Relaxed crystal structures

PbHg2F6 (I4/mmm), relaxed in r2SCAN:
{"group": "I4/mmm", "cell": {"a": 3.99, "c": 17.113}, "sites": [["Pb", "2a", 0, 0, 0], ["Hg", "4e", 0, 0, 0.3295], ["F", "4d", 0, 0.5, 0.25], ["F", "8g", 0, 0.5, 0.0898]]}

SrHg2F6 (I4/mmm), relaxed in r2SCAN:
{"group": "I4/mmm", "cell": {"a": 3.983, "c": 16.859}, "sites": [["Sr", "2a", 0, 0, 0], ["Hg", "4e", 0, 0, 0.3308], ["F", "4d", 0, 0.5, 0.25], ["F", "8g", 0, 0.5, 0.087]]}

PbHg2F6 (P-3m1), relaxed in r2SCAN:
{"group": "P-3m1", "cell": {"a": 4.044, "c": 9.653}, "sites": [["Pb", "1a", 0, 0, 0], ["Hg", "2d", "1/3", "2/3", 0.3417], ["F", "2c", 0, 0, 0.2621], ["F", "2d", "1/3", "2/3", 0.0969], ["F", "2d", "1/3", "2/3", 0.5815]]}

Hg2SnF6 (I4/mmm), relaxed in r2SCAN:
{"group": "I4/mmm", "cell": {"a": 3.965, "c": 16.985}, "sites": [["Sn", "2a", 0, 0, 0], ["Hg", "4e", 0, 0, 0.3305], ["F", "4d", 0, 0.5, 0.25], ["F", "8g", 0, 0.5, 0.087]]}
